Relaxed crystal structures

InAlP2 (R3m), relaxed in r2SCAN+rVV10:
{"group": "R3m", "cell": {"a": 4.01, "c": 19.693}, "sites": [["Al", "3a", 0, 0, 0], ["In", "3a", 0, 0, 0.501], ["P", "3a", 0, 0, 0.1194], ["P", "3a", 0, 0, 0.6305]]}

InAl3P4 (R3m), relaxed in r2SCAN+rVV10:
{"group": "R3m", "cell": {"a": 3.937, "c": 38.671}, "sites": [["In", "3a", 0, 0, 0], ["Al", "3a", 0, 0, 0.7518], ["Al", "3a", 0, 0, 0.4994], ["Al", "3a", 0, 0, 0.2469], ["P", "3a", 0, 0, 0.0658], ["P", "3a", 0, 0, 0.8131], ["P", "3a", 0, 0, 0.5607], ["P", "3a", 0, 0, 0.3076]]}

InAl2N3 (P63mc), relaxed in r2SCAN+rVV10:
{"group": "P6_3mc", "cell": {"a": 3.232, "c": 15.906}, "sites": [["In", "2b", "1/3", "2/3", 0], ["Al", "2b", "1/3", "2/3", 0.6723], ["Al", "2b", "1/3", "2/3", 0.3261], ["N", "2b", "1/3", "2/3", 0.1372], ["N", "2b", "1/3", "2/3", 0.7905], ["N", "2b", "1/3", "2/3", 0.4432]]}

InAl4P5 (I-4), relaxed in r2SCAN+rVV10:
{"group": "I-4", "cell": {"a": 8.765, "c": 5.55}, "sites": [["In", "2a", 0, 0, 0], ["Al", "8g", 0.1966, 0.4006, 0.0007], ["P", "8g", 0.1063, 0.2098, 0.2668], ["P", "2d", 0, 0.5, 0.75]]}

KInS2 (R-3m), relaxed in r2SCAN+rVV10:
{"group": "R-3m", "cell": {"a": 3.881, "c": 21.713}, "sites": [["K", "3a", 0, 0, 0], ["In", "3b", 0, 0, 0.5], ["S", "6c", 0, 0, 0.2324]]}
